Relaxed surfaces of MgAl2S4 (Imma)

Miller indices refer to the conventional cell with roughly a = 7.1 Å, b = 7.2 Å, c = 10.2 Å. A slab's termination, or an adsorbate's site, needn't be the most stable one. Unless it was free, the lattice is the bulk crystal's, which may come from another functional.

A (001) slab (12 Al, 6 Mg and 24 S atoms), relaxed in r2SCAN:
42
Lattice="7.1187 0 0 0 7.2238 0 0 0 29.5076" pbc="T T F"
S 1.88 1.885 6.884
S 5.239 1.885 6.884
Al 0 1.891 7.949
Al 3.559 1.889 8.308
S 0 0.141 9.558
S 0 3.642 9.557
S 3.559 3.765 9.75
Mg 1.764 5.503 9.726
Mg 5.355 5.503 9.726
S 3.559 0.017 9.751
Al 0 1.892 10.999
Al 3.559 0.07 12.162
S 1.919 1.894 12.233
S 5.199 1.894 12.233
Al 3.559 3.718 12.16
S 1.86 5.505 12.22
S 5.259 5.505 12.22
Al 0 5.507 13.622
S 3.559 0.123 14.604
S 3.559 3.667 14.602
Mg 1.78 1.896 14.754
Mg 5.339 1.896 14.754
S 0 0.123 14.904
S 0 3.667 14.905
Al 3.559 5.507 15.886
Al 0 0.07 17.345
S 1.64 1.894 17.275
S 5.479 1.894 17.275
Al 0 3.718 17.347
S 1.7 5.505 17.287
S 5.419 5.505 17.287
Al 3.559 1.892 18.508
S 0 0.017 19.756
S 0 3.765 19.758
Mg 1.796 5.503 19.782
Mg 5.323 5.503 19.782
S 3.559 0.141 19.95
S 3.559 3.642 19.951
Al 0 1.889 21.2
Al 3.559 1.891 21.559
S 1.68 1.885 22.624
S 5.439 1.885 22.624

A (001) slab (12 Al, 6 Mg and 24 S atoms), relaxed in r2SCAN with the first 14 atoms held:
42
Lattice="7.1187 0 0 0 7.2238 0 0 0 28.1403" pbc="T T F"
Al 3.559 1.806 12.223
S 0 3.655 13.252
S 0 7.181 13.252
Mg 1.78 5.418 13.381
Mg 5.339 5.418 13.381
S 3.559 3.655 13.511
S 3.559 7.181 13.511
Al 0 1.806 14.54
Al 3.559 0 15.913
S 1.882 1.806 15.908
S 5.237 1.806 15.908
Al 3.559 3.612 15.913
S 1.882 5.418 15.918
S 5.237 5.418 15.918
S 3.559 3.614 7.847
S 3.559 7.222 7.847
S 0 0.245 8.291
Mg 1.982 1.806 8.323
Mg 5.137 1.806 8.323
S 0 3.367 8.291
Al 0 5.418 8.955
Al 3.559 5.418 9.112
S 1.647 5.418 10.59
S 5.471 5.418 10.59
S 1.739 1.806 10.823
S 5.38 1.806 10.823
Al 0 0.21 10.952
Al 0 3.402 10.952
Al 0 5.418 17.284
S 3.559 0.012 18.311
S 3.559 3.6 18.311
S 0 0.097 18.365
S 0 3.515 18.365
Mg 1.851 1.806 18.643
Mg 5.268 1.806 18.643
Al 3.559 5.418 19.774
Al 0 0.008 20.691
Al 0 3.604 20.691
S 1.606 5.418 21.026
S 5.513 5.418 21.026
S 1.534 1.806 21.076
S 5.585 1.806 21.076
